Relaxed surfaces of Mn2Fe2As2B (I4/m)

Miller indices refer to the conventional cell with roughly a = 9.1 Å, c = 4.2 Å. A slab's termination, or an adsorbate's site, needn't be the most stable one. Unless it was free, the lattice is the bulk crystal's, which may come from another functional.

A (110) slab (8 As, 4 B, 8 Fe and 8 Mn atoms, net moment 41.9 μB), relaxed in r2SCAN:
28
Lattice="4.2482 0 0 2.1241 6.4451 0 0 0 27.1519" pbc="T T F"
As 2.124 5.681 7.154
Mn 4.248 5.746 8.459
Fe 4.248 0.834 8.795
As 4.248 3.233 8.802
Mn 2.124 1.927 9.607
Fe 2.124 4.746 9.564
B 1.182 0.02 10.384
B 3.067 0.02 10.384
Mn 4.248 4.571 11.036
Fe 4.248 1.772 11.109
As 2.124 3.261 11.648
Fe 2.124 5.708 12.123
Mn 2.124 0.773 12.264
As 4.248 1.354 13.59
As 4.248 5.091 13.562
Mn 2.124 5.672 14.888
Fe 2.124 0.738 15.029
As 2.124 3.184 15.504
Fe 4.248 4.673 16.043
Mn 4.248 1.874 16.116
B 3.067 6.425 16.768
B 5.43 6.425 16.768
Mn 2.124 4.519 17.545
Fe 2.124 1.699 17.588
As 4.248 3.212 18.35
Fe 4.248 5.611 18.357
Mn 4.248 0.699 18.693
As 2.124 0.764 19.997

A (001) slab (20 As, 10 B, 20 Fe and 20 Mn atoms, net moment 110 μB), relaxed in r2SCAN:
70
Lattice="9.1147 0 0 0 9.1147 0 0 0 24.908" pbc="T T F"
B 0 0 7.698
As 3.033 1.455 8.005
As 7.66 3.033 8.005
As 1.455 6.081 8.005
As 6.081 7.66 8.005
Mn 5.223 2.647 8.249
Mn 2.647 3.892 8.249
Mn 6.468 5.223 8.249
Mn 3.892 6.468 8.249
Fe 7.325 0.63 8.289
Fe 0.63 1.789 8.289
Fe 8.485 7.325 8.289
Fe 1.789 8.485 8.289
B 4.557 4.557 9.316
B 0 0 9.528
Mn 1.852 0.849 10.346
As 5.833 1.27 10.32
Mn 8.266 1.852 10.346
Fe 3.768 2.78 10.342
As 1.27 3.282 10.32
Fe 6.335 3.768 10.342
Fe 2.78 5.347 10.342
As 7.844 5.833 10.32
Fe 5.347 6.335 10.342
Mn 0.849 7.263 10.346
As 3.282 7.844 10.32
Mn 7.263 8.266 10.346
B 4.557 4.557 11.334
B 0 0 11.389
Fe 7.285 0.689 12.454
As 3.198 1.37 12.454
Fe 0.689 1.829 12.454
Mn 5.293 2.71 12.454
As 7.745 3.198 12.454
Mn 2.71 3.822 12.454
Mn 6.405 5.293 12.454
As 1.37 5.917 12.454
Mn 3.822 6.405 12.454
Fe 8.426 7.285 12.454
As 5.917 7.745 12.454
Fe 1.829 8.426 12.454
B 0 0 13.519
B 4.557 4.557 13.574
Mn 1.852 0.849 14.562
As 5.833 1.27 14.588
Mn 8.266 1.852 14.562
Fe 3.768 2.78 14.566
As 1.27 3.282 14.588
Fe 6.335 3.768 14.566
Fe 2.78 5.347 14.566
As 7.844 5.833 14.588
Fe 5.347 6.335 14.566
Mn 0.849 7.263 14.562
As 3.282 7.844 14.588
Mn 7.263 8.266 14.562
B 0 0 15.38
B 4.557 4.557 15.592
Fe 7.325 0.63 16.62
Fe 0.63 1.789 16.62
Fe 8.485 7.325 16.62
Fe 1.789 8.485 16.62
Mn 5.223 2.647 16.659
Mn 2.647 3.892 16.659
Mn 6.468 5.223 16.659
Mn 3.892 6.468 16.659
As 3.033 1.455 16.903
As 7.66 3.033 16.903
As 1.455 6.081 16.903
As 6.081 7.66 16.903
B 0 0 17.21

A (310) slab (16 As, 8 B, 16 Fe and 16 Mn atoms, net moment 83.5 μB), relaxed in r2SCAN:
56
Lattice="4.2482 0 0 2.1241 14.4116 0 0 0 28.1827" pbc="T T F"
As 2.124 9.172 7.269
As 2.124 13.571 7.345
Fe 2.124 11.301 8.065
Mn 4.248 12.704 8.277
Mn 4.248 9.817 8.43
Fe 2.124 13.149 9.685
B 3.337 11.353 9.817
B 5.16 11.353 9.817
As 4.248 7.812 9.904
Fe 2.124 9.468 9.886
As 4.248 3.604 10.243
Fe 4.248 5.747 11.025
Mn 4.248 12.948 11.095
Mn 2.124 7.081 11.237
Mn 4.248 9.995 11.298
Mn 2.124 4.291 11.373
Fe 2.124 11.54 11.662
As 2.124 14.236 11.801
As 2.124 9.182 12.452
Fe 4.248 7.639 12.657
As 2.124 2.324 12.827
Fe 4.248 3.884 12.835
B 1.182 5.768 12.797
B 3.066 5.768 12.797
As 4.248 11.738 13.197
Fe 4.248 14.311 13.483
Mn 4.248 1.355 13.925
Mn 2.124 12.93 14.012
Mn 2.124 7.246 14.17
Mn 2.124 4.41 14.257
Fe 4.248 5.866 14.7
As 4.248 8.438 14.986
Fe 2.124 1.88 15.347
As 4.248 3.44 15.356
B 3.066 14.408 15.386
B 5.43 14.408 15.386
Fe 4.248 12.537 15.526
As 2.124 10.994 15.731
As 2.124 5.94 16.382
Fe 2.124 8.636 16.52
Mn 4.248 1.474 16.81
Mn 4.248 10.182 16.884
Mn 2.124 13.095 16.946
Mn 4.248 7.228 17.087
Fe 2.124 0.018 17.158
As 2.124 2.161 17.94
Fe 2.124 10.708 18.297
As 4.248 12.365 18.278
B 3.337 8.823 18.365
B 5.16 8.823 18.365
Fe 2.124 7.027 18.498
Mn 4.248 10.359 19.753
Mn 4.248 7.473 19.906
Fe 2.124 8.875 20.118
As 2.124 6.605 20.837
As 2.124 11.004 20.914

A (231) slab (20 As, 10 B, 20 Fe and 20 Mn atoms, net moment 108.3 μB), relaxed in r2SCAN:
70
Lattice="6.7861 0 0 3.3243 11.9701 0 0 0 26.6617" pbc="T T F"
As 7.498 4.849 7.226
As 2.376 1.562 7.372
Mn 6.84 2.442 7.418
Mn 4.298 2.602 8.64
B 5.763 0.971 8.717
Fe 6.004 4.483 8.919
Fe 3.717 0.217 8.98
Fe 1.631 3.427 9.171
As 3.746 5.115 9.331
As 9.072 8.399 9.294
Mn 1.039 0.897 9.37
Mn 8.125 6.025 9.41
Fe 9.403 10.945 9.429
B 6.376 2.501 9.582
As 3.031 1.967 10.682
B 7.157 4.427 10.713
Mn 5.363 0.958 10.834
As 7.399 10.553 10.774
Mn 5.656 6.087 10.871
Fe 5.106 3.549 11.039
Fe 7.379 8.014 10.98
Fe 2.977 6.841 11.256
Mn 2.448 4.334 11.42
As 3.963 11.583 11.437
Fe 0.696 2.346 11.499
As 5.032 8.423 11.507
Mn 2.674 9.369 11.633
B 7.75 5.985 11.653
As 4.367 5.311 12.811
B 8.482 7.786 12.85
Mn 6.744 4.395 12.916
As 5.49 2.108 13.066
Mn 6.986 9.462 13.075
Fe 8.717 11.392 13.062
Fe 6.454 6.952 13.18
Fe 4.321 10.188 13.481
As 1.961 3.062 13.595
Fe 2.059 5.749 13.599
Mn 3.79 7.678 13.587
Mn 0.707 0.775 13.745
B 9.08 9.354 13.812
As 6.408 11.829 13.851
Mn 8.102 7.771 15.029
B 9.812 11.156 15.009
Mn 5.003 0.836 15.242
Fe 6.755 2.824 15.162
As 6.812 5.557 15.224
As 5.744 8.717 15.155
Fe 7.798 10.3 15.405
Fe 2.345 1.621 15.623
Fe 3.396 9.126 15.682
Mn 2.088 4.212 15.827
Mn 5.119 11.053 15.791
B 0.294 0.743 15.949
As 3.377 6.587 15.888
As 4.42 3.203 15.98
B 1.075 2.669 17.08
Fe 8.158 6.195 17.233
As 3.704 0.055 17.331
Mn 6.412 4.273 17.292
Mn 9.436 11.115 17.252
As 8.489 8.741 17.368
Fe 5.82 1.743 17.491
Fe 1.447 0.687 17.742
Fe 3.734 4.953 17.681
B 1.688 4.199 17.944
Mn 3.153 2.568 18.022
Mn 7.397 2.728 19.244
As 5.075 3.608 19.29
As 6.739 0.321 19.435

A (121) slab (16 As, 8 B, 16 Fe and 16 Mn atoms, net moment 86.2 μB), relaxed in r2SCAN:
56
Lattice="6.7861 0 0 1.9946 8.8412 0 0 0 26.4012" pbc="T T F"
As 3.738 6.28 7.172
Mn 8.191 7.213 7.44
As 0.319 0.763 7.783
B 7.129 5.411 8.317
Fe 5.087 4.608 8.379
Fe 7.452 3.254 8.531
Mn 5.669 6.987 8.669
Mn 2.379 5.172 8.924
Fe 5.38 0.018 9.305
Fe 3 7.629 9.364
B 7.744 6.734 9.57
As 5.439 2.559 9.713
As 3.034 0.27 9.931
Mn 0.691 1.162 10.29
Mn 6.721 4.875 10.358
As 4.376 5.83 10.474
As 1.978 3.408 10.634
B 8.467 8.172 11.081
Fe 6.425 7.315 11.212
Fe 2.039 6.012 11.364
Mn 5.01 0.959 11.658
Mn 3.763 7.929 11.805
Fe 6.733 2.818 12.14
Fe 2.346 1.548 12.269
B 0.316 0.666 12.441
As 6.831 5.413 12.813
As 4.41 3.047 13.02
Mn 2.042 3.94 13.184
Mn 8.069 7.663 13.217
As 5.7 8.556 13.381
As 3.279 6.19 13.589
B 1.014 2.095 13.96
Fe 5.769 1.214 14.132
Fe 3.378 8.785 14.261
Mn 6.347 3.674 14.596
Mn 3.106 1.803 14.744
Fe 1.286 5.591 15.038
Fe 3.685 4.288 15.19
B 1.643 3.431 15.32
As 8.132 8.195 15.767
As 5.734 5.773 15.927
Mn 3.39 6.728 16.044
Mn 0.639 1.6 16.111
As 5.081 2.492 16.47
As 2.676 0.203 16.689
B 2.366 4.869 16.831
Fe 7.111 3.974 17.038
Fe 2.736 2.744 17.097
Mn 7.732 6.431 17.478
Mn 4.441 4.616 17.732
Fe 2.659 8.349 17.871
Fe 5.024 6.995 18.022
B 2.981 6.193 18.084
As 1.011 1.999 18.618
Mn 1.919 4.39 18.961
As 6.373 5.323 19.229

A (301) slab (20 As, 10 B, 20 Fe and 20 Mn atoms, net moment 108.1 μB), relaxed in r2SCAN:
70
Lattice="9.0634 0 0 4.4802 7.8786 0 0 0 27.0746" pbc="T T F"
As 9.9 2.133 7.222
Fe 3.3 2.739 7.383
Mn 7.345 2.127 7.99
Fe 4.921 0.915 8.09
B 5.172 2.951 8.243
Mn 2.391 0.584 8.409
As 4.946 6.651 8.432
As 8.367 6.576 8.571
Mn 6.591 4.786 8.872
Fe 3.997 4.411 9.197
Mn 10.777 3.084 9.304
B 3.746 2.201 9.373
As 6.771 0.229 9.588
Fe 9.294 1.02 9.635
As 8.28 3.262 10.045
Fe 5.796 2.521 10.188
Mn 4.294 0.36 10.497
B 2.249 1.311 10.517
Fe 6.485 6.995 10.458
As 11.114 4.964 10.835
Mn 3.936 6.714 10.78
As 5.401 4.733 11.243
Mn 3.519 2.96 11.393
B 0.742 0.433 11.706
Mn 7.759 1.364 11.668
Fe 10.027 2.633 11.72
As 8.242 6.347 12.114
Fe 10.797 7.126 12.066
As 5.296 1.518 12.48
Fe 2.775 0.754 12.556
Fe 3.516 5.267 12.927
B 12.809 7.458 12.908
Mn 5.788 6.533 12.957
Mn 10.033 4.947 13.238
As 8.126 3.175 13.375
As 2.431 2.967 13.699
Mn 9.587 1.194 13.836
Fe 7.041 0.874 14.148
Mn 9.249 7.486 14.117
B 11.292 6.562 14.166
Fe 7.782 5.387 14.519
As 5.26 4.623 14.594
Fe 4.24 6.894 15.008
As 6.795 7.673 14.96
Fe 9.593 3.508 15.354
Mn 2.798 4.777 15.406
B 9.815 5.708 15.369
Mn 7.037 3.181 15.681
As 5.156 1.408 15.832
As 8.506 1.177 16.24
Mn 11.101 7.306 16.294
B 8.308 4.83 16.558
Mn 6.263 5.781 16.578
Fe 8.552 7.025 16.617
Fe 4.76 3.62 16.887
As 2.277 2.879 17.03
Fe 10.326 5.122 17.44
As 3.786 5.912 17.487
B 6.811 3.94 17.701
Mn 8.843 3.058 17.77
Fe 6.56 1.73 17.878
Mn 3.966 1.355 18.203
As 6.67 7.444 18.504
As 10.091 7.369 18.643
Mn 8.166 5.557 18.666
B 5.384 3.19 18.831
Fe 5.635 5.226 18.984
Mn 3.212 4.014 19.085
Fe 7.257 3.402 19.691
As 9.72 4.008 19.853

A (321) slab (20 As, 10 B, 20 Fe and 20 Mn atoms, net moment 108.5 μB), relaxed in r2SCAN:
70
Lattice="6.7861 0 0 -3.3243 11.9701 0 0 0 25.825" pbc="T T F"
As 0.126 3.646 7.128
Mn 0.77 1.25 7.267
Fe -0.996 11.252 7.35
Mn 1.87 11.792 7.587
As 3.178 1.61 7.76
Fe 5.416 2.308 8.228
B -2.858 11.265 8.216
As 0.467 10.354 8.98
B 6.575 0.744 9.164
Fe -1.823 9.503 9.236
Mn -0.638 4.636 9.297
As -1.034 7.112 9.261
Fe 1.007 2.604 9.373
Mn 1.896 0.139 9.617
Mn 3.692 3.279 9.778
As 2.916 8.135 9.899
Fe 4.519 0.812 9.995
As 1.762 4.965 9.997
Mn 2.771 10.669 9.988
B 5.786 2.639 10.302
Fe 4.031 5.801 10.313
Fe 0.067 0.951 11.339
As 2.399 1.868 11.346
B 5.155 4.19 11.258
Fe -0.328 5.987 11.476
Mn -1.951 7.992 11.473
As -2.05 10.586 11.529
Mn 0.461 3.524 11.699
Mn 2.341 6.73 11.964
Fe 3.129 4.252 12.142
As 1.528 11.566 12.116
Mn 4.751 2.203 12.21
As 0.4 8.347 12.301
B 4.44 6.018 12.442
Fe 2.748 9.239 12.362
B 3.813 7.582 13.383
Fe 5.505 4.361 13.463
As 1.067 5.253 13.524
Mn 3.502 11.397 13.615
As -0.061 2.034 13.709
Fe -1.662 9.348 13.683
Mn -0.874 6.869 13.861
Mn 1.007 10.076 14.126
As 3.517 3.014 14.296
Fe 1.795 7.613 14.349
Mn 3.418 5.607 14.352
Fe 4.725 0.679 14.486
As -0.932 11.731 14.479
B 3.098 9.41 14.567
Fe 4.223 7.799 15.512
B 2.467 10.961 15.522
Fe 0.272 0.818 15.83
Mn 5.482 2.931 15.837
As -0.295 8.635 15.828
As -1.449 5.465 15.926
Mn -2.225 10.32 16.047
Mn 2.895 1.49 16.208
Mn 2.105 8.964 16.528
Fe 0.461 10.996 16.452
Fe 3.291 4.097 16.589
As 2.501 6.488 16.564
B 5.003 0.886 16.661
As 1 3.246 16.845
B 4.325 2.334 17.609
Fe 2.837 11.292 17.597
As 1.613 0.02 18.065
Mn -0.403 1.808 18.238
Fe 2.463 2.348 18.475
Mn 4.022 0.38 18.557
As 1.341 9.954 18.697

A (100) slab (12 As, 6 B, 12 Fe and 12 Mn atoms, net moment 62.5 μB), relaxed in r2SCAN:
42
Lattice="4.2482 0 0 0 9.1147 0 0 0 29.822" pbc="T T F"
As 0 5.919 7.456
Mn 2.124 5.366 8.603
As 0 1.684 8.716
Fe 0 3.963 8.818
Mn 2.124 2.674 9.594
Fe 0 6.217 9.813
B 1.206 4.541 10.475
B 3.042 4.541 10.475
Fe 0 2.771 11.111
Mn 2.124 6.417 11.235
As 0 7.834 11.548
As 2.124 1.3 11.639
Fe 0 5.266 12.195
Mn 2.124 3.713 12.303
Mn 0 0.782 13.065
Fe 2.124 8.409 13.124
As 0 3.205 13.612
As 2.124 5.906 13.616
Mn 0 7.301 14.08
Fe 2.124 1.769 14.194
B 1.007 0 14.911
B 3.241 0 14.911
Fe 2.124 7.345 15.628
Mn 0 1.814 15.742
As 2.124 3.208 16.206
As 0 5.909 16.21
Fe 2.124 0.706 16.698
Mn 0 8.333 16.757
Mn 2.124 5.402 17.519
Fe 0 3.848 17.627
As 2.124 7.815 18.183
As 0 1.281 18.274
Mn 2.124 2.697 18.587
Fe 0 6.344 18.711
B 1.206 4.573 19.347
B 3.042 4.573 19.347
Fe 0 2.897 20.009
Mn 2.124 6.44 20.228
Fe 0 5.152 21.004
As 0 7.431 21.106
Mn 2.124 3.749 21.219
As 0 3.195 22.366

A (130) slab (16 As, 8 B, 16 Fe and 16 Mn atoms, net moment 80.6 μB), relaxed in r2SCAN:
56
Lattice="4.2482 0 0 2.1241 14.4116 0 0 0 28.199" pbc="T T F"
As 4.248 6.66 7.281
As 4.248 11.102 7.404
Mn 4.248 8.894 8.043
Fe 2.124 7.543 8.334
Fe 2.124 10.264 8.497
Mn 4.248 6.928 9.66
B 3.062 8.784 9.831
B 5.434 8.784 9.831
Mn 4.248 10.755 9.942
As 2.124 12.298 9.964
As 4.248 2.288 10.335
Mn 4.248 0.066 10.948
Fe 2.124 7.259 11.046
Fe 2.124 10.075 11.298
Fe 4.248 13.169 11.3
Fe 2.124 1.422 11.433
Mn 4.248 8.593 11.755
As 4.248 5.948 11.86
As 4.248 10.983 12.45
Mn 2.124 12.458 12.613
As 2.124 3.426 12.845
B 3.267 14.405 12.779
B 5.23 14.405 12.779
Mn 4.248 1.958 12.862
As 2.124 8.416 13.206
Mn 2.124 5.884 13.438
Fe 4.248 4.497 13.975
Fe 4.248 7.232 14.122
Fe 4.248 12.944 14.077
Fe 2.124 1.268 14.224
Mn 2.124 14.292 14.761
As 2.124 11.761 14.993
Mn 2.124 3.807 15.337
As 4.248 2.339 15.354
B 0.981 5.771 15.42
B 3.267 5.771 15.42
Mn 2.124 7.718 15.586
As 4.248 9.193 15.749
As 4.248 14.228 16.339
Mn 4.248 11.583 16.444
Fe 4.248 4.343 16.766
Fe 4.248 7.007 16.899
Fe 2.124 10.102 16.901
Fe 2.124 12.917 17.153
Mn 2.124 5.699 17.251
As 2.124 3.477 17.864
As 2.124 7.878 18.235
Mn 4.248 9.421 18.257
B 3.062 11.392 18.368
B 5.434 11.392 18.368
Mn 4.248 13.248 18.539
Fe 2.124 9.912 19.702
Fe 2.124 12.633 19.865
Mn 4.248 11.283 20.156
As 4.248 9.075 20.795
As 4.248 13.517 20.918

A (101) slab (12 As, 6 B, 12 Fe and 12 Mn atoms, net moment 65 μB), relaxed in r2SCAN:
42
Lattice="6.7861 0 0 0.6649 6.7534 0 0 0 25.2111" pbc="T T F"
Fe 6.749 2.282 7.343
As 4.415 6.018 7.288
Fe 2.358 1.215 7.765
As 1.844 3.605 7.948
Mn 6.723 5.211 7.916
B 0.319 0.397 8.087
Mn 5.058 0.893 8.535
Mn 2.444 5.833 9
As 5.48 3.262 9.206
Mn 0.72 1.794 9.667
B 7.148 6.505 9.756
Fe 5.09 5.63 9.911
As 3.046 0.965 10.166
Fe 0.707 4.418 10.339
Fe 5.412 1.18 11.052
As 3.038 4.579 11.212
Fe 1.71 6.705 11.478
B 6.459 5.864 11.648
Mn 5.411 3.872 11.773
As 0.602 2.351 12.096
Mn 4.364 6.42 12.29
Mn 1.093 4.676 12.922
As 4.19 1.992 13.116
Mn 6.167 0.471 13.438
B 5.784 5.232 13.563
Fe 3.747 4.392 13.733
As 2.418 6.517 14
Fe 6.166 3.163 14.159
Fe 4.75 6.678 14.872
As 1.746 3.378 15.045
Fe 7.153 5.467 15.3
Mn 4.072 2.549 15.544
B 5.094 4.592 15.455
As 6.097 1.081 16.005
Mn 3.012 5.263 16.211
Mn 6.519 3.45 16.676
B 4.473 3.946 17.124
As 2.948 0.738 17.263
Mn 5.519 5.885 17.295
Fe 2.434 3.128 17.446
Fe 4.828 2.061 17.868
As 1.041 5.079 17.923
